Relaxed structures from a DFT study of interstitial H at the threading edge (a-type) dislocation in GaN (P63mc)

They can include metastable forms and reference structures, such as a clean host or a free molecule. Learned potentials proposed many of the starting structures, and made any amorphous part.

The defect in the perfect supercell (Ga336HN336, charge +1), relaxed in r2SCAN:
673
Lattice="17.5099 -19.2996 0 20.6935 19.2996 0 0 0 10.3674" pbc="T T T"
Ga 15.865 -14.674 0.018
Ga 22.305 -14.701 0.001
Ga 17.518 -11.922 0.002
Ga 20.72 -11.913 0.001
Ga 36.595 -0.961 0.001
Ga 1.598 -0.94 0.001
Ga 4.779 -0.923 0
Ga 3.19 1.834 0.016
Ga 6.372 1.835 0.001
Ga 35.002 1.818 0.002
Ga 17.454 -17.604 0.079
Ga 19.196 -14.586 0.078
N 15.939 -14.717 1.936
N 11.15 -11.952 1.945
N 14.336 -11.954 1.943
N 9.556 -9.193 1.945
N 12.74 -9.194 1.945
N 15.921 -9.189 1.947
N 19.106 -9.188 1.949
N 22.291 -9.187 1.949
N 25.472 -9.19 1.948
N 7.962 -6.435 1.946
N 11.145 -6.436 1.946
N 14.328 -6.433 1.946
N 17.512 -6.432 1.946
N 20.697 -6.432 1.947
N 23.881 -6.432 1.946
N 27.063 -6.434 1.946
N 30.246 -6.436 1.946
N 6.368 -3.678 1.949
N 9.552 -3.678 1.947
N 12.735 -3.677 1.946
N 15.919 -3.676 1.946
N 19.103 -3.676 1.946
N 22.288 -3.675 1.946
N 25.472 -3.676 1.946
N 28.655 -3.678 1.946
N 31.837 -3.68 1.947
N 7.959 -0.92 1.95
N 11.143 -0.92 1.947
N 14.327 -0.92 1.946
N 17.511 -0.919 1.945
N 20.695 -0.919 1.945
N 23.879 -0.919 1.945
N 27.063 -0.92 1.945
N 30.246 -0.921 1.946
N 33.429 -0.924 1.949
N 9.551 1.837 1.949
N 12.735 1.837 1.947
N 15.919 1.837 1.945
N 19.103 1.837 1.945
N 22.288 1.837 1.945
N 25.471 1.837 1.945
N 28.655 1.837 1.945
N 31.838 1.835 1.947
N 11.144 4.593 1.947
N 14.328 4.593 1.946
N 17.512 4.593 1.945
N 20.696 4.593 1.945
N 23.881 4.594 1.945
N 27.065 4.594 1.945
N 30.251 4.593 1.945
N 33.439 4.59 1.943
N 12.736 7.35 1.946
N 15.92 7.349 1.946
N 19.104 7.349 1.945
N 22.289 7.35 1.945
N 25.473 7.35 1.945
N 28.658 7.35 1.945
N 9.553 7.351 1.948
N 11.145 10.107 1.946
N 14.328 10.106 1.946
N 17.512 10.105 1.946
N 20.696 10.106 1.946
N 23.881 10.107 1.946
N 27.065 10.107 1.946
N 15.92 12.861 1.947
N 19.104 12.861 1.947
N 22.288 12.863 1.948
N 25.472 12.864 1.947
N 17.51 15.616 1.949
N 17.503 -17.476 1.986
N 19.111 -14.692 1.986
N 22.288 -14.704 1.953
N 17.517 -11.943 1.951
N 20.7 -11.942 1.953
N 23.88 -11.947 1.95
N 1.592 -0.923 1.953
N 4.775 -0.92 1.953
N 36.61 -0.928 1.953
N 3.181 1.838 1.962
N 6.366 1.838 1.953
N 35.02 1.829 1.951
N 7.96 4.595 1.95
N 20.695 15.618 1.951
N 23.879 15.62 1.95
Ga 14.322 -15.637 2.585
Ga 17.522 -15.631 2.601
Ga 20.715 -15.628 2.608
Ga 12.737 -12.868 2.584
Ga 15.927 -12.856 2.585
Ga 22.295 -12.862 2.593
Ga 19.111 -12.838 2.612
Ga 11.145 -10.11 2.584
Ga 14.329 -10.106 2.584
Ga 17.513 -10.095 2.589
Ga 20.702 -10.097 2.591
Ga 23.884 -10.106 2.588
Ga 27.065 -10.11 2.586
Ga 9.553 -7.354 2.584
Ga 12.737 -7.351 2.584
Ga 25.473 -7.351 2.586
Ga 28.654 -7.355 2.585
Ga 15.92 -7.346 2.586
Ga 19.105 -7.344 2.586
Ga 22.29 -7.345 2.587
Ga 4.779 -4.601 2.587
Ga 7.962 -4.598 2.586
Ga 11.145 -4.596 2.585
Ga 14.328 -4.593 2.584
Ga 17.512 -4.591 2.585
Ga 20.696 -4.591 2.585
Ga 23.88 -4.593 2.585
Ga 27.062 -4.596 2.585
Ga 30.244 -4.6 2.585
Ga 35.013 -1.853 2.591
Ga 3.189 -1.847 2.592
Ga 6.371 -1.842 2.589
Ga 9.554 -1.84 2.587
Ga 12.736 -1.838 2.585
Ga 15.92 -1.837 2.584
Ga 19.103 -1.836 2.584
Ga 22.287 -1.836 2.584
Ga 25.47 -1.838 2.584
Ga 28.651 -1.841 2.585
Ga 31.832 -1.846 2.586
Ga 1.606 0.902 2.607
Ga 4.784 0.913 2.596
Ga 7.964 0.916 2.589
Ga 11.146 0.918 2.586
Ga 14.328 0.919 2.585
Ga 17.512 0.919 2.584
Ga 20.695 0.919 2.583
Ga 23.878 0.919 2.583
Ga 27.06 0.917 2.584
Ga 30.24 0.914 2.585
Ga 33.418 0.908 2.589
Ga 36.591 0.895 2.612
Ga 6.377 3.675 2.592
Ga 9.556 3.674 2.588
Ga 12.738 3.675 2.585
Ga 15.921 3.675 2.584
Ga 19.104 3.675 2.583
Ga 22.287 3.675 2.583
Ga 25.471 3.675 2.583
Ga 28.653 3.674 2.583
Ga 31.835 3.672 2.584
Ga 7.966 6.434 2.589
Ga 11.147 6.432 2.586
Ga 14.329 6.431 2.585
Ga 17.512 6.43 2.584
Ga 20.696 6.43 2.584
Ga 23.88 6.431 2.583
Ga 27.063 6.431 2.583
Ga 30.246 6.431 2.583
Ga 12.737 9.187 2.585
Ga 15.92 9.186 2.585
Ga 19.104 9.186 2.584
Ga 22.288 9.186 2.584
Ga 25.472 9.187 2.584
Ga 28.655 9.188 2.584
Ga 14.327 11.942 2.585
Ga 17.511 11.941 2.586
Ga 20.696 11.941 2.586
Ga 23.88 11.942 2.586
Ga 27.064 11.944 2.585
Ga 15.916 14.695 2.587
Ga 19.102 14.695 2.588
Ga 22.288 14.696 2.588
Ga 20.694 17.449 2.593
N 14.327 -15.629 4.533
N 12.74 -12.869 4.537
N 15.922 -12.864 4.534
N 22.288 -12.866 4.545
N 11.147 -10.112 4.537
N 14.33 -10.11 4.537
N 17.513 -10.107 4.541
N 20.697 -10.105 4.543
N 23.88 -10.109 4.541
N 27.062 -10.111 4.539
N 9.554 -7.354 4.538
N 12.737 -7.353 4.537
N 15.92 -7.351 4.538
N 25.471 -7.352 4.539
N 28.654 -7.354 4.538
N 19.104 -7.35 4.539
N 22.288 -7.35 4.539
N 4.778 -4.597 4.541
N 7.961 -4.597 4.539
N 11.144 -4.596 4.538
N 14.328 -4.595 4.538
N 17.511 -4.594 4.538
N 20.695 -4.594 4.538
N 23.879 -4.594 4.538
N 27.062 -4.596 4.538
N 30.245 -4.598 4.538
N 3.185 -1.841 4.545
N 6.367 -1.839 4.542
N 9.551 -1.839 4.54
N 12.735 -1.839 4.538
N 15.919 -1.838 4.537
N 19.103 -1.837 4.537
N 22.287 -1.838 4.537
N 25.471 -1.838 4.537
N 28.653 -1.84 4.538
N 31.836 -1.842 4.539
N 35.019 -1.845 4.543
N 4.774 0.919 4.549
N 7.959 0.918 4.542
N 11.143 0.918 4.539
N 14.327 0.918 4.538
N 17.511 0.919 4.537
N 20.695 0.919 4.537
N 23.879 0.919 4.537
N 27.063 0.918 4.537
N 30.245 0.916 4.538
N 33.427 0.914 4.541
N 6.368 3.675 4.545
N 9.552 3.675 4.541
N 12.736 3.674 4.538
N 15.92 3.675 4.537
N 19.104 3.675 4.537
N 22.288 3.675 4.536
N 25.472 3.675 4.536
N 28.656 3.674 4.537
N 31.839 3.673 4.537
N 7.961 6.432 4.542
N 11.144 6.431 4.539
N 14.328 6.431 4.538
N 17.512 6.431 4.537
N 20.696 6.431 4.537
N 23.881 6.432 4.537
N 27.065 6.431 4.537
N 30.249 6.431 4.537
N 12.736 9.188 4.538
N 15.92 9.187 4.538
N 19.104 9.188 4.538
N 22.289 9.188 4.537
N 25.473 9.188 4.537
N 28.657 9.188 4.537
N 14.327 11.944 4.538
N 17.512 11.944 4.539
N 20.696 11.944 4.539
N 23.88 11.945 4.539
N 27.064 11.945 4.538
N 15.918 14.699 4.539
N 19.103 14.7 4.541
N 22.287 14.701 4.542
N 20.694 17.457 4.545
N 17.512 -15.625 4.551
N 20.699 -15.625 4.554
N 19.106 -12.857 4.554
N 1.595 0.914 4.554
N 36.606 0.909 4.554
Ga 17.508 -17.478 5.171
Ga 15.906 -14.697 5.155
Ga 19.115 -14.695 5.171
Ga 22.297 -14.701 5.186
Ga 11.142 -11.947 5.175
Ga 14.324 -11.942 5.174
Ga 17.512 -11.937 5.181
Ga 20.706 -11.936 5.186
Ga 23.885 -11.944 5.181
Ga 9.552 -9.191 5.176
Ga 12.735 -9.188 5.175
Ga 15.919 -9.183 5.177
Ga 19.107 -9.182 5.179
Ga 22.293 -9.183 5.179
Ga 25.474 -9.188 5.178
Ga 7.961 -6.435 5.177
Ga 11.144 -6.433 5.176
Ga 14.327 -6.43 5.176
Ga 17.512 -6.428 5.177
Ga 20.697 -6.428 5.177
Ga 23.882 -6.43 5.177
Ga 27.064 -6.434 5.177
Ga 30.246 -6.437 5.177
Ga 6.37 -3.68 5.179
Ga 9.553 -3.677 5.178
Ga 12.736 -3.675 5.177
Ga 15.919 -3.674 5.176
Ga 19.104 -3.673 5.176
Ga 22.288 -3.674 5.176
Ga 25.471 -3.676 5.176
Ga 28.653 -3.679 5.176
Ga 31.835 -3.683 5.178
Ga 1.594 -0.932 5.186
Ga 4.779 -0.924 5.184
Ga 7.962 -0.921 5.18
Ga 11.145 -0.92 5.178
Ga 14.328 -0.919 5.176
Ga 17.512 -0.918 5.176
Ga 20.695 -0.918 5.176
Ga 23.878 -0.919 5.176
Ga 27.061 -0.92 5.176
Ga 30.242 -0.923 5.177
Ga 33.424 -0.928 5.179
Ga 36.609 -0.937 5.186
Ga 3.189 1.834 5.192
Ga 6.372 1.836 5.184
Ga 9.554 1.837 5.179
Ga 12.737 1.837 5.177
Ga 15.92 1.837 5.176
Ga 19.103 1.838 5.175
Ga 22.287 1.838 5.175
Ga 25.469 1.837 5.175
Ga 28.651 1.836 5.176
Ga 31.831 1.834 5.177
Ga 35.012 1.83 5.181
Ga 7.966 4.596 5.181
Ga 11.147 4.594 5.178
Ga 14.329 4.593 5.176
Ga 17.512 4.593 5.176
Ga 20.696 4.593 5.175
Ga 23.879 4.594 5.175
Ga 27.061 4.594 5.175
Ga 30.243 4.594 5.175
Ga 33.423 4.594 5.174
Ga 12.738 7.35 5.177
Ga 15.921 7.349 5.176
Ga 19.104 7.349 5.176
Ga 22.288 7.349 5.176
Ga 25.471 7.35 5.175
Ga 9.556 7.352 5.178
Ga 28.653 7.351 5.175
Ga 11.146 10.108 5.177
Ga 14.329 10.105 5.177
Ga 17.512 10.104 5.177
Ga 20.696 10.104 5.177
Ga 23.88 10.105 5.176
Ga 27.063 10.107 5.176
Ga 15.919 12.859 5.177
Ga 19.103 12.858 5.178
Ga 22.288 12.86 5.178
Ga 25.472 12.862 5.178
Ga 17.509 15.612 5.179
Ga 20.695 15.613 5.181
Ga 23.88 15.616 5.181
N 17.502 -17.464 7.131
N 15.891 -14.689 7.115
N 19.099 -14.697 7.131
N 22.285 -14.702 7.141
N 11.147 -11.95 7.129
N 14.328 -11.945 7.13
N 17.512 -11.944 7.135
N 20.698 -11.943 7.139
N 23.88 -11.946 7.134
N 9.554 -9.192 7.129
N 12.737 -9.191 7.129
N 15.92 -9.188 7.13
N 19.105 -9.188 7.133
N 22.29 -9.187 7.132
N 25.472 -9.19 7.131
N 7.961 -6.435 7.13
N 11.145 -6.434 7.13
N 14.328 -6.433 7.13
N 17.512 -6.432 7.13
N 20.696 -6.432 7.13
N 23.881 -6.432 7.13
N 27.063 -6.434 7.13
N 30.246 -6.436 7.13
N 6.368 -3.677 7.133
N 9.552 -3.677 7.131
N 12.735 -3.677 7.13
N 15.919 -3.676 7.129
N 19.103 -3.676 7.129
N 22.288 -3.675 7.129
N 25.472 -3.676 7.129
N 28.654 -3.678 7.13
N 31.837 -3.68 7.131
N 1.589 -0.922 7.141
N 4.774 -0.918 7.137
N 7.958 -0.92 7.133
N 11.143 -0.92 7.131
N 14.327 -0.92 7.13
N 17.511 -0.919 7.129
N 20.695 -0.919 7.129
N 23.879 -0.919 7.129
N 27.063 -0.92 7.129
N 30.245 -0.922 7.13
N 33.428 -0.924 7.133
N 36.611 -0.926 7.139
N 3.177 1.841 7.148
N 6.364 1.838 7.137
N 9.55 1.837 7.133
N 12.734 1.837 7.13
N 15.919 1.837 7.129
N 19.103 1.837 7.128
N 22.287 1.837 7.128
N 25.471 1.837 7.128
N 28.654 1.837 7.129
N 31.836 1.835 7.13
N 35.018 1.834 7.135
N 7.959 4.595 7.134
N 11.143 4.593 7.131
N 14.327 4.593 7.13
N 17.512 4.593 7.129
N 20.696 4.593 7.128
N 23.88 4.594 7.128
N 27.064 4.594 7.128
N 30.247 4.593 7.129
N 33.428 4.593 7.13
N 12.736 7.35 7.13
N 15.92 7.349 7.129
N 19.104 7.349 7.129
N 22.288 7.35 7.129
N 9.553 7.351 7.132
N 25.473 7.35 7.129
N 28.657 7.35 7.129
N 11.145 10.107 7.13
N 14.328 10.106 7.13
N 17.512 10.105 7.13
N 20.696 10.106 7.13
N 23.88 10.107 7.13
N 27.064 10.107 7.129
N 15.92 12.861 7.13
N 19.104 12.862 7.131
N 22.288 12.863 7.132
N 25.471 12.864 7.131
N 17.511 15.617 7.132
N 20.695 15.619 7.134
N 23.878 15.621 7.134
Ga 17.474 -15.603 7.635
Ga 14.312 -15.631 7.759
Ga 20.701 -15.617 7.771
Ga 12.733 -12.866 7.765
Ga 15.917 -12.85 7.759
Ga 19.108 -12.852 7.767
Ga 22.294 -12.86 7.775
Ga 11.144 -10.109 7.767
Ga 14.327 -10.102 7.766
Ga 17.513 -10.096 7.769
Ga 20.7 -10.097 7.771
Ga 23.883 -10.105 7.771
Ga 27.065 -10.11 7.77
Ga 9.553 -7.353 7.768
Ga 25.473 -7.351 7.769
Ga 28.654 -7.355 7.769
Ga 12.736 -7.35 7.768
Ga 15.92 -7.345 7.768
Ga 19.105 -7.344 7.769
Ga 22.29 -7.346 7.769
Ga 4.779 -4.6 7.771
Ga 7.962 -4.597 7.77
Ga 11.145 -4.595 7.769
Ga 14.328 -4.592 7.768
Ga 17.512 -4.591 7.768
Ga 20.696 -4.591 7.768
Ga 23.88 -4.593 7.768
Ga 27.062 -4.596 7.768
Ga 30.244 -4.6 7.769
Ga 35.013 -1.851 7.771
Ga 3.188 -1.845 7.773
Ga 6.37 -1.841 7.772
Ga 9.553 -1.84 7.77
Ga 12.736 -1.838 7.769
Ga 15.92 -1.836 7.768
Ga 19.103 -1.836 7.768
Ga 22.287 -1.836 7.767
Ga 25.469 -1.838 7.768
Ga 28.651 -1.841 7.768
Ga 31.832 -1.846 7.769
Ga 1.59 0.908 7.771
Ga 4.779 0.916 7.777
Ga 7.962 0.917 7.772
Ga 11.145 0.918 7.77
Ga 14.328 0.919 7.768
Ga 17.512 0.919 7.768
Ga 20.695 0.919 7.767
Ga 23.878 0.919 7.767
Ga 27.06 0.917 7.767
Ga 30.24 0.914 7.768
Ga 33.419 0.909 7.769
Ga 36.603 0.906 7.767
Ga 6.375 3.675 7.773
Ga 9.555 3.675 7.771
Ga 12.737 3.675 7.769
Ga 15.92 3.675 7.768
Ga 19.104 3.675 7.767
Ga 22.287 3.675 7.767
Ga 25.47 3.675 7.767
Ga 28.651 3.674 7.767
Ga 31.83 3.672 7.766
Ga 7.965 6.434 7.772
Ga 11.147 6.432 7.77
Ga 14.329 6.431 7.768
Ga 17.512 6.43 7.768
Ga 20.696 6.431 7.767
Ga 23.879 6.431 7.767
Ga 27.062 6.431 7.767
Ga 30.245 6.432 7.767
Ga 12.737 9.187 7.769
Ga 15.92 9.186 7.768
Ga 19.104 9.186 7.768
Ga 22.288 9.186 7.768
Ga 25.472 9.187 7.768
Ga 28.654 9.189 7.768
Ga 14.327 11.942 7.769
Ga 17.511 11.941 7.769
Ga 20.696 11.941 7.769
Ga 23.88 11.943 7.769
Ga 27.063 11.944 7.769
Ga 15.916 14.696 7.769
Ga 19.102 14.695 7.771
Ga 22.288 14.697 7.771
Ga 20.692 17.449 7.776
H 18.486 -16.19 9.396
N 17.628 -15.692 9.678
N 14.355 -15.638 9.719
N 20.681 -15.614 9.738
N 12.747 -12.874 9.72
N 15.945 -12.884 9.719
N 22.288 -12.864 9.73
N 19.114 -12.829 9.726
N 11.149 -10.114 9.721
N 14.336 -10.116 9.721
N 17.512 -10.102 9.723
N 20.7 -10.093 9.724
N 23.88 -10.108 9.725
N 27.063 -10.111 9.723
N 9.554 -7.355 9.721
N 12.739 -7.356 9.721
N 25.471 -7.352 9.722
N 28.654 -7.355 9.722
N 15.92 -7.35 9.722
N 19.104 -7.347 9.723
N 22.289 -7.346 9.722
N 4.778 -4.597 9.724
N 7.961 -4.597 9.723
N 11.145 -4.597 9.722
N 14.327 -4.595 9.721
N 17.511 -4.593 9.721
N 20.695 -4.593 9.721
N 23.879 -4.593 9.721
N 27.062 -4.596 9.721
N 30.244 -4.599 9.722
N 35.01 -1.853 9.724
N 3.186 -1.84 9.727
N 6.367 -1.838 9.726
N 9.551 -1.839 9.723
N 12.735 -1.839 9.722
N 15.919 -1.838 9.721
N 19.103 -1.837 9.721
N 22.287 -1.837 9.72
N 25.47 -1.838 9.721
N 28.653 -1.84 9.721
N 31.834 -1.843 9.723
N 1.576 0.924 9.738
N 4.769 0.922 9.732
N 7.957 0.918 9.726
N 11.142 0.918 9.723
N 14.327 0.918 9.721
N 17.511 0.919 9.721
N 20.695 0.919 9.72
N 23.879 0.919 9.72
N 27.062 0.918 9.72
N 30.244 0.916 9.721
N 33.423 0.913 9.723
N 36.585 0.889 9.726
N 6.369 3.674 9.727
N 9.552 3.674 9.724
N 12.736 3.674 9.722
N 15.92 3.675 9.721
N 19.104 3.675 9.72
N 22.288 3.675 9.72
N 25.473 3.675 9.72
N 28.659 3.674 9.721
N 31.847 3.671 9.72
N 7.961 6.432 9.725
N 11.144 6.431 9.723
N 14.328 6.431 9.722
N 17.512 6.431 9.721
N 20.697 6.431 9.72
N 23.881 6.432 9.72
N 27.066 6.431 9.72
N 30.252 6.43 9.72
N 12.736 9.187 9.722
N 15.92 9.187 9.721
N 19.104 9.188 9.721
N 22.289 9.188 9.721
N 25.473 9.188 9.721
N 28.658 9.188 9.721
N 14.326 11.943 9.722
N 17.511 11.943 9.722
N 20.696 11.944 9.723
N 23.881 11.945 9.723
N 27.064 11.945 9.722
N 15.915 14.696 9.722
N 19.102 14.699 9.725
N 22.288 14.701 9.725
N 20.693 17.456 9.73
Ga 11.145 -11.949 10.359
Ga 14.326 -11.943 10.36
Ga 23.889 -11.943 10.365
Ga 9.553 -9.192 10.359
Ga 12.737 -9.19 10.36
Ga 15.92 -9.18 10.362
Ga 19.107 -9.177 10.364
Ga 22.297 -9.177 10.363
Ga 25.475 -9.188 10.362
Ga 7.962 -6.436 10.361
Ga 11.145 -6.434 10.36
Ga 14.327 -6.429 10.36
Ga 17.512 -6.427 10.361
Ga 20.698 -6.426 10.361
Ga 23.883 -6.428 10.361
Ga 27.064 -6.434 10.36
Ga 30.245 -6.438 10.36
Ga 6.37 -3.679 10.363
Ga 9.553 -3.678 10.361
Ga 12.736 -3.675 10.36
Ga 15.919 -3.673 10.36
Ga 19.104 -3.673 10.36
Ga 22.288 -3.673 10.36
Ga 25.471 -3.675 10.36
Ga 28.653 -3.679 10.36
Ga 31.834 -3.684 10.361
Ga 7.962 -0.922 10.364
Ga 11.145 -0.92 10.361
Ga 14.328 -0.919 10.36
Ga 17.511 -0.918 10.359
Ga 20.695 -0.918 10.359
Ga 23.878 -0.918 10.359
Ga 27.06 -0.92 10.36
Ga 30.241 -0.924 10.361
Ga 33.42 -0.931 10.364
Ga 9.554 1.836 10.363
Ga 12.737 1.837 10.361
Ga 15.92 1.837 10.36
Ga 19.103 1.838 10.359
Ga 22.287 1.838 10.359
Ga 25.469 1.837 10.359
Ga 28.65 1.836 10.36
Ga 31.829 1.831 10.362
Ga 7.967 4.595 10.365
Ga 11.147 4.594 10.362
Ga 14.329 4.593 10.36
Ga 17.512 4.593 10.359
Ga 20.696 4.593 10.359
Ga 23.879 4.594 10.359
Ga 27.063 4.593 10.359
Ga 30.246 4.593 10.359
Ga 33.425 4.593 10.36
Ga 12.738 7.35 10.361
Ga 15.921 7.349 10.36
Ga 19.104 7.349 10.359
Ga 22.288 7.349 10.359
Ga 25.472 7.35 10.359
Ga 9.557 7.352 10.362
Ga 28.655 7.35 10.359
Ga 11.146 10.107 10.361
Ga 14.328 10.104 10.36
Ga 17.512 10.103 10.36
Ga 20.696 10.104 10.36
Ga 23.88 10.105 10.36
Ga 27.064 10.106 10.36
Ga 15.918 12.857 10.361
Ga 19.103 12.857 10.362
Ga 22.288 12.859 10.362
Ga 25.472 12.862 10.361
Ga 17.505 15.605 10.364
Ga 20.695 15.609 10.365
Ga 23.881 15.614 10.364
